Relaxed structures from a DFT study of the Si vacancy at the C core of the basal 90° Shockley partial in SiC (P63mc)

They can include metastable forms and reference structures, such as a clean host or a free molecule. Learned potentials proposed many of the starting structures, and made any amorphous part.

The defect in the dipole's cell (C448Si447, charge -2), relaxed in r2SCAN:
895
Lattice="19.5527 -20.1928 -1.5565 17.7566 20.1928 1.5522 0 0 12.3107" pbc="T T T"
C 8.895 -5.488 -0.063
C 5.537 -2.887 -0.054
C 17.573 -17.967 -0.019
Si 19.365 -17.343 -0.014
C 19.448 -15.449 -0.012
Si 15.934 -14.798 -0.014
Si 21.237 -14.822 -0.009
C 15.966 -12.909 -0.014
C 21.278 -12.918 -0.01
Si 14.201 -12.278 -0.015
Si 19.508 -12.288 -0.012
Si 24.849 -12.309 -0.01
C 14.203 -10.409 -0.017
C 19.518 -10.397 -0.013
C 24.862 -10.396 -0.009
Si 12.427 -9.793 -0.018
Si 17.74 -9.767 -0.014
Si 23.082 -9.755 -0.01
Si 28.431 -9.766 -0.008
C 12.415 -7.926 -0.024
C 17.721 -7.877 -0.015
C 23.075 -7.844 -0.01
C 28.442 -7.833 -0.006
Si 8.887 -7.333 -0.038
Si 14.17 -7.284 -0.018
Si 19.488 -7.242 -0.012
Si 24.857 -7.199 -0.007
Si 30.236 -7.211 -0.015
C 14.135 -5.411 -0.015
C 19.438 -5.353 -0.012
C 24.83 -5.286 -0.004
C 30.263 -5.292 -0.022
Si 10.642 -4.862 -0.031
Si 5.439 -4.777 -0.04
Si 15.873 -4.751 -0.012
Si 21.2 -4.707 -0.012
Si 32.086 -4.694 -0.014
Si 26.619 -4.62 0.031
C 10.644 -3.022 -0.027
C 15.777 -2.862 -0.006
C 21.087 -2.812 -0.015
C 32.167 -2.787 -0.021
Si 13.984 -2.258 -0.005
Si 3.831 -2.222 -0.015
Si 19.263 -2.199 -0.011
Si 24.639 -2.116 0.01
Si 30.378 -2.111 -0.032
C 13.766 -0.373 0.013
C 4.094 -0.33 0.025
C 19.053 -0.314 -0.009
C 36.017 -0.304 -0.015
Si 11.954 0.214 0.036
C 26.564 -2.685 0.09
Si 5.992 0.272 0.071
Si 27.164 0.536 0.369
Si 9.377 0.242 1.151
C 8.116 -2.967 1.396
Si 25.072 0.534 1.401
C 20.224 -17.979 1.525
Si 22.034 -17.361 1.531
C 22.112 -15.462 1.53
C 16.801 -15.436 1.524
Si 18.58 -14.81 1.525
Si 23.915 -14.848 1.531
C 13.321 -12.887 1.524
C 18.619 -12.914 1.526
C 23.948 -12.935 1.53
Si 16.853 -12.284 1.524
Si 22.175 -12.295 1.529
C 11.546 -10.416 1.521
C 16.858 -10.402 1.523
C 22.188 -10.393 1.528
C 27.536 -10.412 1.531
Si 9.77 -9.802 1.518
Si 15.082 -9.78 1.522
Si 20.406 -9.762 1.527
Si 25.759 -9.757 1.53
C 9.766 -7.943 1.504
C 15.065 -7.901 1.518
C 20.391 -7.863 1.527
C 25.762 -7.832 1.531
Si 11.529 -7.32 1.515
Si 16.823 -7.259 1.523
Si 22.166 -7.226 1.529
Si 27.549 -7.191 1.537
C 11.511 -5.465 1.512
C 6.274 -5.43 1.504
C 16.777 -5.377 1.524
C 22.119 -5.331 1.529
C 27.558 -5.27 1.547
Si 8.053 -4.817 1.462
Si 13.24 -4.788 1.521
Si 18.526 -4.728 1.527
Si 23.891 -4.677 1.532
Si 29.387 -4.66 1.532
C 2.909 -2.859 1.518
C 13.17 -2.901 1.529
C 18.417 -2.836 1.528
C 23.774 -2.782 1.534
C 29.456 -2.762 1.531
Si 6.408 -2.334 1.513
Si 11.385 -2.317 1.519
Si 16.61 -2.22 1.532
Si 21.934 -2.175 1.53
Si 33.124 -2.177 1.521
C 1.36 -0.313 1.532
C 16.392 -0.335 1.544
C 21.686 -0.293 1.527
C 33.362 -0.284 1.494
Si 3.18 0.306 1.539
Si 19.881 0.327 1.537
Si 35.165 0.334 1.515
Si 29.925 0.391 1.52
C 8.959 2.131 1.456
C 3.346 2.2 1.546
C 14.372 2.172 1.55
C 19.714 2.22 1.54
C 24.903 2.386 1.548
Si 10.744 2.755 1.534
Si 16.138 2.815 1.545
Si 21.456 2.865 1.537
Si 31.854 2.89 1.54
C 5.238 4.706 1.547
C 10.681 4.662 1.545
C 16.057 4.709 1.543
C 21.387 4.75 1.542
C 31.915 4.776 1.539
Si 7.049 5.305 1.535
Si 12.458 5.308 1.547
Si 17.825 5.353 1.541
Si 23.138 5.406 1.548
Si 28.419 5.457 1.544
C 7.07 7.232 1.543
C 12.438 7.223 1.545
C 17.792 7.25 1.541
C 23.113 7.285 1.543
C 28.42 7.319 1.538
Si 10.648 7.845 1.546
Si 16.005 7.865 1.543
Si 21.337 7.893 1.541
Si 26.645 7.919 1.544
C 10.654 9.768 1.547
C 16.005 9.762 1.543
C 21.329 9.771 1.538
C 26.641 9.777 1.533
Si 14.227 10.396 1.544
Si 19.559 10.402 1.54
Si 24.867 10.396 1.534
C 14.254 12.305 1.545
C 19.58 12.294 1.539
C 24.869 12.262 1.527
Si 16.045 12.928 1.543
Si 21.36 12.916 1.534
C 16.104 14.823 1.543
C 21.41 14.798 1.531
Si 17.905 15.453 1.54
C 18.017 17.349 1.542
Si 16.268 17.994 1.543
Si 27.662 -2.096 1.605
C 11.125 -0.429 1.558
Si 14.567 0.276 1.564
C 30.078 2.285 1.554
Si 5.175 2.802 1.552
Si 26.655 2.99 1.599
C 26.658 4.845 1.57
C 6.711 -0.484 1.694
C 28.154 -0.242 1.733
C 8.183 -0.455 2.373
C 12.419 -7.932 3.049
Si 8.884 -7.328 3.038
C 8.884 -5.48 3.013
Si 10.621 -4.827 3.038
C 10.599 -2.967 3.038
Si 8.864 -2.227 3.029
Si 24.68 -2.12 3.042
C 30.82 -0.252 3.01
C 24.404 -0.238 2.998
Si 22.544 0.36 3.046
Si 32.565 0.357 3.047
Si 7.938 2.709 3.022
C 17.57 -17.967 3.061
Si 19.364 -17.344 3.064
C 19.446 -15.449 3.065
Si 15.945 -14.785 3.063
Si 21.237 -14.823 3.067
C 15.972 -12.901 3.064
C 21.277 -12.919 3.067
Si 14.204 -12.28 3.064
Si 19.507 -12.289 3.066
Si 24.854 -12.318 3.067
C 14.204 -10.41 3.061
C 19.518 -10.397 3.066
C 24.866 -10.401 3.068
Si 12.428 -9.796 3.057
Si 17.739 -9.769 3.064
Si 23.084 -9.758 3.067
Si 28.431 -9.768 3.071
C 17.72 -7.878 3.063
C 23.076 -7.846 3.068
C 28.442 -7.834 3.077
Si 14.173 -7.288 3.054
Si 19.487 -7.243 3.066
Si 24.858 -7.201 3.069
Si 30.236 -7.212 3.077
C 14.14 -5.419 3.051
C 19.436 -5.354 3.067
C 24.832 -5.29 3.069
C 30.265 -5.293 3.083
Si 5.425 -4.8 3.054
Si 15.874 -4.75 3.062
Si 21.197 -4.709 3.068
Si 32.093 -4.701 3.072
Si 26.622 -4.623 3.075
C 5.504 -2.925 3.055
C 15.781 -2.861 3.065
C 21.079 -2.817 3.067
C 32.187 -2.806 3.074
C 26.571 -2.69 3.076
Si 13.985 -2.258 3.071
Si 3.8 -2.238 3.065
Si 19.258 -2.201 3.07
Si 30.416 -2.115 3.067
C 13.721 -0.374 3.106
C 3.968 -0.341 3.093
C 19.036 -0.317 3.069
C 36.004 -0.303 3.064
Si 5.769 0.242 3.121
Si 11.856 0.192 3.14
Si 0.51 0.32 3.077
Si 17.226 0.306 3.083
C 6.058 2.14 3.074
C 11.653 2.107 3.093
C 17.054 2.2 3.083
C 22.345 2.247 3.079
C 32.706 2.251 3.072
C 27.52 2.374 3.145
Si 13.433 2.769 3.094
Si 18.807 2.84 3.078
Si 24.061 2.93 3.098
Si 34.482 2.867 3.072
Si 29.271 2.996 3.089
C 7.946 4.639 3.055
C 13.366 4.674 3.086
C 18.729 4.729 3.08
C 24.022 4.801 3.097
C 29.294 4.847 3.079
Si 9.751 5.267 3.083
Si 15.142 5.326 3.085
Si 20.489 5.374 3.08
Si 25.775 5.446 3.103
Si 31.064 5.433 3.078
C 9.752 7.203 3.085
C 15.115 7.234 3.083
C 20.457 7.264 3.079
C 25.764 7.311 3.086
Si 7.973 7.853 3.085
Si 13.325 7.851 3.087
Si 18.676 7.878 3.08
Si 23.989 7.91 3.081
Si 29.305 7.918 3.078
C 13.329 9.762 3.086
C 18.671 9.766 3.079
C 23.982 9.774 3.074
Si 11.55 10.411 3.086
Si 16.897 10.397 3.081
Si 22.213 10.402 3.076
C 11.569 12.339 3.087
C 16.923 12.297 3.081
C 22.224 12.282 3.073
Si 13.369 12.946 3.084
Si 18.707 12.923 3.078
Si 24.001 12.894 3.065
C 13.417 14.848 3.082
C 18.765 14.813 3.077
Si 20.558 15.44 3.071
Si 15.23 15.465 3.082
C 15.335 17.364 3.08
Si 18.931 17.983 3.079
Si 27.872 0.562 3.44
Si 8.35 0.195 4.203
Si 8.021 -4.867 4.549
C 8.031 -3.046 4.504
Si 29.968 0.536 4.468
C 20.224 -17.978 4.602
Si 22.032 -17.359 4.606
C 22.111 -15.461 4.605
C 16.799 -15.438 4.602
Si 18.58 -14.812 4.605
Si 23.914 -14.848 4.604
C 13.318 -12.894 4.603
C 18.619 -12.915 4.605
C 23.947 -12.936 4.604
Si 16.853 -12.284 4.604
Si 22.175 -12.295 4.605
C 11.547 -10.415 4.597
C 16.858 -10.402 4.603
C 22.188 -10.394 4.606
C 27.536 -10.417 4.607
Si 9.77 -9.803 4.593
Si 15.081 -9.778 4.6
Si 20.407 -9.762 4.604
Si 25.76 -9.759 4.607
C 9.765 -7.945 4.578
C 15.063 -7.899 4.597
C 20.392 -7.861 4.605
C 25.761 -7.832 4.609
Si 11.53 -7.323 4.581
Si 16.821 -7.258 4.601
Si 22.168 -7.224 4.606
Si 27.545 -7.183 4.615
C 6.254 -5.465 4.59
C 11.518 -5.471 4.569
C 16.774 -5.376 4.603
C 22.125 -5.326 4.606
C 27.536 -5.246 4.625
Si 13.258 -4.81 4.593
Si 18.523 -4.728 4.605
Si 23.902 -4.67 4.605
Si 29.341 -4.609 4.608
C 2.902 -2.86 4.609
C 13.22 -2.948 4.597
C 18.411 -2.836 4.608
C 23.808 -2.767 4.597
C 29.339 -2.634 4.602
Si 11.453 -2.382 4.587
Si 6.392 -2.297 4.598
Si 16.603 -2.221 4.611
Si 21.945 -2.173 4.6
Si 33.135 -2.178 4.604
C 1.351 -0.315 4.626
C 16.386 -0.337 4.621
C 21.686 -0.293 4.577
C 33.364 -0.285 4.601
Si 3.168 0.302 4.645
Si 14.553 0.271 4.643
Si 19.879 0.326 4.599
Si 35.166 0.334 4.61
Si 25.112 0.386 4.597
C 8.782 2.058 4.565
C 3.352 2.195 4.627
C 14.368 2.169 4.632
C 19.709 2.219 4.615
C 24.951 2.284 4.629
C 30.136 2.387 4.617
Si 10.658 2.648 4.621
Si 5.191 2.786 4.628
Si 16.132 2.812 4.625
Si 21.45 2.865 4.615
Si 31.887 2.933 4.613
C 10.64 4.601 4.622
C 5.244 4.692 4.624
C 16.056 4.706 4.623
C 21.384 4.751 4.619
C 26.655 4.832 4.645
C 31.935 4.804 4.615
Si 7.063 5.267 4.622
Si 12.432 5.275 4.624
Si 17.824 5.351 4.621
Si 23.131 5.419 4.624
Si 28.419 5.446 4.627
C 7.076 7.209 4.623
C 12.426 7.204 4.622
C 17.791 7.249 4.62
C 23.109 7.293 4.62
C 28.42 7.312 4.619
Si 10.643 7.838 4.626
Si 16.004 7.862 4.622
Si 21.334 7.894 4.618
Si 26.646 7.917 4.622
C 10.654 9.764 4.625
C 16.004 9.761 4.621
C 21.326 9.77 4.614
C 26.641 9.775 4.611
Si 14.226 10.396 4.624
Si 19.557 10.4 4.618
Si 24.867 10.394 4.611
C 14.253 12.307 4.623
C 19.575 12.29 4.617
C 24.867 12.261 4.604
Si 16.045 12.928 4.621
Si 21.353 12.909 4.613
C 16.103 14.824 4.62
C 21.397 14.788 4.611
Si 17.904 15.453 4.618
C 18.015 17.351 4.619
Si 16.264 17.993 4.62
Si 27.379 -2.066 4.671
C 11.103 -0.562 4.701
C 6.6 -0.403 4.655
Si 26.661 2.972 4.672
C 26.889 -0.234 4.796
C 9.6 -0.862 4.878
Si 9.037 -2.331 5.891
C 17.574 -17.967 6.137
Si 19.367 -17.343 6.142
C 19.449 -15.449 6.143
Si 15.935 -14.798 6.141
Si 21.239 -14.823 6.145
C 15.966 -12.909 6.141
C 21.278 -12.919 6.144
Si 14.202 -12.278 6.14
Si 19.508 -12.289 6.143
Si 24.85 -12.315 6.144
C 14.203 -10.409 6.138
C 19.518 -10.397 6.142
C 24.863 -10.399 6.145
Si 12.427 -9.794 6.135
Si 17.739 -9.767 6.141
Si 23.082 -9.757 6.145
Si 28.431 -9.769 6.145
C 12.414 -7.929 6.127
C 17.72 -7.876 6.141
C 23.075 -7.845 6.145
C 28.442 -7.835 6.149
Si 8.887 -7.34 6.117
Si 14.171 -7.289 6.137
Si 19.487 -7.242 6.143
Si 24.858 -7.2 6.147
Si 30.236 -7.212 6.14
C 8.898 -5.499 6.088
C 14.137 -5.422 6.139
C 19.436 -5.353 6.144
C 30.263 -5.292 6.134
Si 10.655 -4.883 6.121
Si 5.43 -4.784 6.13
Si 15.872 -4.751 6.143
Si 21.199 -4.707 6.144
Si 32.086 -4.694 6.141
C 10.694 -3.068 6.12
C 5.512 -2.897 6.14
C 15.777 -2.863 6.15
C 21.084 -2.812 6.141
C 32.167 -2.787 6.134
Si 13.978 -2.261 6.15
Si 19.259 -2.199 6.146
Si 30.378 -2.111 6.123
C 19.046 -0.315 6.148
C 24.227 -0.261 6.101
C 36.015 -0.305 6.145
C 30.642 -0.22 6.075
Si 22.481 0.35 6.126
Si 32.499 0.367 6.119
C 22.337 2.246 6.149
Si 23.991 12.875 6.146
C 24.829 -5.287 6.151
Si 26.619 -4.62 6.186
C 26.563 -2.685 6.245
Si 3.809 -2.225 6.154
Si 24.638 -2.116 6.165
C 13.721 -0.379 6.176
C 4.029 -0.335 6.188
Si 11.831 0.182 6.238
Si 0.508 0.322 6.161
Si 5.894 0.254 6.228
Si 17.22 0.303 6.162
C 6.055 2.143 6.178
C 11.621 2.09 6.172
C 17.052 2.198 6.162
C 32.694 2.253 6.151
C 27.508 2.352 6.224
Si 7.926 2.62 6.184
Si 13.408 2.757 6.167
Si 18.807 2.836 6.157
Si 24.056 2.934 6.151
Si 29.263 2.944 6.172
Si 34.478 2.864 6.153
C 7.949 4.594 6.169
C 13.354 4.663 6.163
C 18.729 4.726 6.159
C 24.02 4.803 6.156
C 29.287 4.816 6.164
Si 9.742 5.24 6.167
Si 15.133 5.32 6.161
Si 20.488 5.373 6.159
Si 25.775 5.444 6.177
Si 31.058 5.422 6.156
C 9.749 7.189 6.163
C 15.111 7.228 6.16
C 20.457 7.263 6.158
C 25.764 7.309 6.163
Si 7.974 7.848 6.161
Si 13.32 7.84 6.162
Si 18.675 7.877 6.159
Si 23.989 7.908 6.159
Si 29.305 7.919 6.155
C 13.329 9.754 6.162
C 18.671 9.765 6.158
C 23.982 9.773 6.152
Si 11.552 10.404 6.164
Si 16.897 10.396 6.16
Si 22.21 10.396 6.154
C 11.575 12.326 6.165
C 16.922 12.296 6.16
C 22.216 12.272 6.151
Si 13.371 12.942 6.164
Si 18.706 12.922 6.157
C 13.422 14.844 6.165
C 18.762 14.812 6.157
Si 20.554 15.439 6.154
Si 15.233 15.464 6.161
C 15.343 17.363 6.162
Si 18.926 17.982 6.164
Si 27.164 0.536 6.524
C 8.138 -2.966 7.512
Si 8.06 -4.822 7.604
Si 25.072 0.534 7.556
C 20.225 -17.977 7.684
Si 22.034 -17.359 7.689
C 22.111 -15.46 7.686
C 16.801 -15.435 7.679
Si 18.58 -14.81 7.68
Si 23.913 -14.846 7.686
C 13.321 -12.888 7.679
C 18.619 -12.914 7.681
C 23.947 -12.933 7.684
Si 16.853 -12.284 7.679
Si 22.174 -12.294 7.683
C 11.547 -10.416 7.676
C 16.858 -10.402 7.679
C 22.187 -10.392 7.683
C 27.536 -10.412 7.684
Si 9.77 -9.805 7.674
Si 15.081 -9.78 7.678
Si 20.405 -9.762 7.682
Si 25.759 -9.757 7.684
C 9.766 -7.947 7.66
C 15.063 -7.901 7.677
C 20.39 -7.863 7.682
C 25.762 -7.832 7.686
Si 11.532 -7.33 7.67
Si 16.821 -7.259 7.68
Si 22.165 -7.226 7.683
Si 27.549 -7.192 7.691
C 11.519 -5.484 7.669
C 6.281 -5.428 7.663
C 16.774 -5.376 7.682
C 22.118 -5.331 7.684
C 27.558 -5.27 7.701
Si 13.245 -4.795 7.675
Si 18.523 -4.727 7.683
Si 23.891 -4.677 7.687
Si 29.387 -4.659 7.687
C 2.908 -2.856 7.691
C 13.184 -2.92 7.687
C 18.411 -2.836 7.685
C 23.774 -2.782 7.689
C 29.456 -2.762 7.686
Si 6.454 -2.266 7.656
Si 11.401 -2.322 7.668
Si 16.601 -2.221 7.69
Si 21.933 -2.175 7.685
Si 33.123 -2.177 7.678
C 1.358 -0.312 7.703
C 16.373 -0.337 7.705
C 21.686 -0.293 7.682
C 33.362 -0.284 7.651
Si 3.179 0.306 7.714
Si 14.525 0.263 7.722
Si 19.881 0.326 7.691
Si 35.165 0.334 7.674
Si 29.925 0.391 7.675
C 3.342 2.201 7.704
C 14.355 2.162 7.708
C 19.714 2.219 7.694
C 30.078 2.285 7.709
C 24.903 2.386 7.703
Si 10.655 2.637 7.723
Si 5.167 2.803 7.703
Si 16.124 2.807 7.7
Si 21.457 2.865 7.692
Si 31.854 2.89 7.695
C 10.642 4.598 7.708
C 5.235 4.705 7.699
C 16.05 4.702 7.699
C 21.387 4.75 7.698
C 26.658 4.845 7.725
C 31.916 4.775 7.694
Si 7.052 5.287 7.692
Si 12.428 5.27 7.703
Si 17.82 5.349 7.697
Si 23.138 5.406 7.703
Si 28.419 5.457 7.699
C 7.072 7.22 7.697
C 12.425 7.2 7.701
C 17.789 7.247 7.697
C 23.113 7.284 7.699
C 28.421 7.319 7.693
Si 10.643 7.834 7.701
Si 16.001 7.86 7.699
Si 21.336 7.891 7.697
Si 26.646 7.918 7.699
C 10.653 9.762 7.702
C 16.004 9.759 7.699
C 21.328 9.769 7.695
C 26.641 9.775 7.688
Si 14.226 10.393 7.701
Si 19.559 10.401 7.696
Si 24.867 10.393 7.691
C 14.253 12.303 7.702
C 19.578 12.292 7.695
C 24.868 12.257 7.684
Si 16.045 12.927 7.699
Si 21.356 12.913 7.691
C 16.103 14.823 7.7
C 21.403 14.794 7.691
Si 17.904 15.453 7.698
C 18.015 17.349 7.704
Si 16.267 17.993 7.702
Si 27.662 -2.095 7.76
C 11.062 -0.501 7.754
C 6.748 -0.396 7.778
C 8.833 1.971 7.768
Si 26.655 2.99 7.754
C 28.154 -0.242 7.889
Si 8.654 -0.015 8.491
Si 8.928 -2.32 9.063
C 17.57 -17.966 9.216
Si 19.363 -17.341 9.22
C 19.446 -15.447 9.22
Si 15.945 -14.785 9.219
Si 21.236 -14.821 9.223
C 15.973 -12.901 9.219
C 21.277 -12.918 9.222
Si 14.204 -12.28 9.22
Si 19.507 -12.288 9.221
Si 24.848 -12.308 9.223
C 14.204 -10.41 9.218
C 19.517 -10.397 9.221
C 24.862 -10.395 9.224
Si 12.429 -9.796 9.215
Si 17.738 -9.768 9.219
Si 23.081 -9.755 9.223
Si 28.43 -9.766 9.225
C 12.418 -7.933 9.21
C 17.719 -7.878 9.219
C 23.075 -7.844 9.223
C 28.442 -7.833 9.231
Si 8.887 -7.327 9.192
Si 14.171 -7.286 9.214
Si 19.486 -7.242 9.221
Si 24.858 -7.201 9.224
Si 30.236 -7.211 9.232
C 8.892 -5.475 9.166
C 14.136 -5.415 9.216
C 19.435 -5.354 9.222
C 24.832 -5.289 9.223
C 30.265 -5.292 9.238
Si 10.641 -4.851 9.197
Si 5.446 -4.769 9.206
Si 15.871 -4.749 9.221
Si 21.197 -4.709 9.223
Si 32.092 -4.701 9.227
Si 26.622 -4.623 9.23
C 10.639 -3 9.206
C 5.553 -2.878 9.205
C 15.773 -2.86 9.229
C 21.078 -2.817 9.223
C 32.186 -2.805 9.23
C 26.572 -2.689 9.231
Si 13.972 -2.256 9.229
Si 3.832 -2.222 9.222
Si 19.257 -2.201 9.225
Si 24.68 -2.12 9.197
Si 30.416 -2.115 9.222
C 19.036 -0.317 9.223
C 30.819 -0.252 9.166
C 36.005 -0.302 9.224
C 24.405 -0.238 9.153
Si 0.512 0.323 9.24
Si 17.226 0.305 9.232
Si 22.545 0.36 9.201
Si 32.564 0.357 9.202
C 6.034 2.178 9.24
C 17.055 2.199 9.234
C 22.346 2.247 9.233
C 32.706 2.252 9.227
Si 7.885 2.729 9.227
Si 13.415 2.753 9.249
Si 18.808 2.839 9.231
Si 34.482 2.868 9.227
Si 29.271 2.996 9.244
C 7.932 4.65 9.238
C 13.354 4.66 9.243
C 18.729 4.728 9.234
C 29.294 4.847 9.234
Si 9.738 5.253 9.239
Si 15.133 5.319 9.239
Si 20.489 5.374 9.235
Si 31.065 5.433 9.233
C 9.749 7.196 9.241
C 15.11 7.228 9.238
C 20.457 7.264 9.235
C 25.764 7.311 9.242
Si 13.318 7.84 9.239
Si 7.972 7.854 9.238
Si 18.676 7.878 9.235
Si 23.989 7.909 9.237
Si 29.305 7.917 9.233
C 13.326 9.755 9.239
C 18.671 9.767 9.235
C 23.983 9.774 9.23
Si 11.549 10.409 9.24
Si 16.897 10.397 9.236
Si 22.214 10.403 9.231
C 11.569 12.338 9.241
C 16.924 12.297 9.237
C 22.227 12.284 9.229
Si 13.369 12.945 9.238
Si 18.708 12.924 9.235
Si 24.004 12.895 9.222
C 13.416 14.848 9.238
C 18.766 14.814 9.236
Si 20.558 15.444 9.233
Si 15.23 15.465 9.238
C 15.334 17.364 9.238
Si 18.931 17.984 9.244
C 13.684 -0.381 9.284
C 4.037 -0.328 9.258
Si 11.761 0.174 9.291
Si 5.869 0.289 9.264
C 11.632 2.082 9.26
C 27.52 2.374 9.3
Si 24.062 2.93 9.253
C 24.023 4.801 9.253
Si 25.775 5.446 9.259
Si 27.872 0.562 9.595
C 8.11 -2.995 10.635
C 8.42 0.356 10.564
Si 29.968 0.536 10.624
Si 9.77 -9.802 10.75
C 9.766 -7.941 10.735
Si 11.53 -7.323 10.744
C 11.516 -5.469 10.74
C 6.276 -5.441 10.737
Si 8.046 -4.844 10.703
Si 6.474 -2.225 10.731
C 21.688 -0.293 10.731
C 20.223 -17.976 10.758
Si 22.031 -17.356 10.764
C 22.109 -15.458 10.762
C 16.799 -15.437 10.758
Si 18.579 -14.811 10.76
Si 23.91 -14.842 10.764
C 13.317 -12.894 10.758
C 18.618 -12.914 10.76
C 23.945 -12.93 10.762
Si 16.853 -12.283 10.759
Si 22.173 -12.293 10.761
C 11.546 -10.414 10.754
C 16.857 -10.401 10.759
C 22.187 -10.392 10.761
C 27.536 -10.409 10.763
Si 15.081 -9.777 10.756
Si 20.406 -9.761 10.76
Si 25.758 -9.754 10.763
C 15.063 -7.898 10.755
C 20.392 -7.86 10.76
C 25.76 -7.829 10.764
Si 16.822 -7.258 10.757
Si 22.168 -7.223 10.761
Si 27.544 -7.182 10.77
C 16.774 -5.376 10.759
C 22.126 -5.325 10.761
C 27.536 -5.245 10.78
Si 13.247 -4.797 10.753
Si 18.524 -4.728 10.761
Si 23.903 -4.669 10.761
Si 29.341 -4.608 10.763
C 2.916 -2.851 10.758
C 13.186 -2.919 10.766
C 18.412 -2.836 10.764
C 23.809 -2.766 10.752
C 29.339 -2.633 10.758
Si 11.411 -2.353 10.762
Si 16.605 -2.22 10.765
Si 21.946 -2.173 10.754
Si 33.134 -2.177 10.759
Si 27.379 -2.066 10.827
C 1.375 -0.311 10.781
C 6.834 -0.275 10.791
C 16.396 -0.336 10.773
C 33.362 -0.285 10.757
Si 3.206 0.308 10.799
Si 14.571 0.273 10.78
Si 19.881 0.326 10.751
Si 35.163 0.335 10.766
Si 25.112 0.386 10.752
C 8.711 1.986 10.753
C 3.354 2.202 10.789
C 14.381 2.17 10.778
C 19.71 2.219 10.768
C 24.95 2.284 10.785
C 30.136 2.387 10.773
Si 10.642 2.629 10.779
Si 5.184 2.8 10.795
Si 16.141 2.814 10.774
Si 21.451 2.865 10.769
Si 31.887 2.933 10.769
Si 26.661 2.972 10.828
C 10.626 4.59 10.783
C 5.239 4.705 10.786
C 16.058 4.708 10.775
C 21.384 4.752 10.773
C 26.655 4.832 10.801
C 31.935 4.805 10.77
Si 7.048 5.307 10.776
Si 12.428 5.269 10.779
Si 17.826 5.352 10.773
Si 23.132 5.419 10.779
Si 28.419 5.446 10.783
C 7.07 7.233 10.777
C 12.423 7.2 10.779
C 17.792 7.25 10.774
C 23.109 7.293 10.776
C 28.42 7.312 10.774
Si 10.643 7.843 10.777
Si 16.004 7.863 10.774
Si 21.335 7.896 10.773
Si 26.646 7.918 10.778
C 10.654 9.767 10.779
C 16.004 9.762 10.775
C 21.328 9.773 10.77
C 26.641 9.775 10.767
Si 14.226 10.396 10.776
Si 19.56 10.404 10.772
Si 24.868 10.395 10.767
C 14.253 12.307 10.777
C 19.581 12.296 10.772
C 24.871 12.263 10.759
Si 16.045 12.929 10.775
Si 21.362 12.919 10.768
C 16.103 14.824 10.776
C 21.414 14.803 10.767
Si 17.904 15.455 10.775
C 18.014 17.352 10.779
Si 16.264 17.994 10.779
C 10.976 -0.51 10.942
C 26.889 -0.234 10.951
C 9.409 -0.41 11.544
Si 8.963 -2.319 12.116
C 30.641 -0.219 12.23
C 24.227 -0.262 12.256
Si 0.511 0.324 12.309
Si 17.233 0.307 12.312
Si 22.481 0.35 12.281
Si 32.497 0.368 12.275
C 11.675 2.113 12.311
C 6.08 2.169 12.349
C 17.058 2.201 12.315
C 22.336 2.246 12.304
C 32.694 2.253 12.306
Si 7.932 2.726 12.298
Si 13.447 2.779 12.311
Si 18.811 2.839 12.311
Si 24.056 2.934 12.307
Si 29.262 2.944 12.327
Si 34.477 2.865 12.309
C 7.943 4.655 12.307
C 13.369 4.679 12.317
C 18.731 4.728 12.313
C 24.02 4.803 12.311
C 29.287 4.816 12.32
Si 9.746 5.272 12.316
Si 15.145 5.329 12.313
Si 20.49 5.374 12.313
Si 25.775 5.444 12.332
Si 31.058 5.422 12.311
C 9.751 7.207 12.317
C 15.116 7.235 12.314
C 20.458 7.264 12.312
C 25.764 7.31 12.318
Si 13.324 7.849 12.313
Si 7.972 7.861 12.316
Si 18.677 7.879 12.313
Si 23.989 7.91 12.314
Si 29.305 7.92 12.311
C 13.33 9.759 12.314
C 18.672 9.768 12.312
C 23.983 9.775 12.307
Si 11.552 10.407 12.317
Si 16.898 10.398 12.313
Si 22.213 10.402 12.309
C 11.575 12.328 12.319
C 16.924 12.298 12.314
C 22.225 12.281 12.306
Si 13.371 12.943 12.318
Si 18.709 12.925 12.311
Si 24.001 12.888 12.298
C 13.422 14.844 12.32
C 18.768 14.815 12.311
Si 20.562 15.447 12.306
Si 15.233 15.464 12.316
C 15.341 17.363 12.318
Si 18.936 17.986 12.317
C 27.508 2.352 12.379
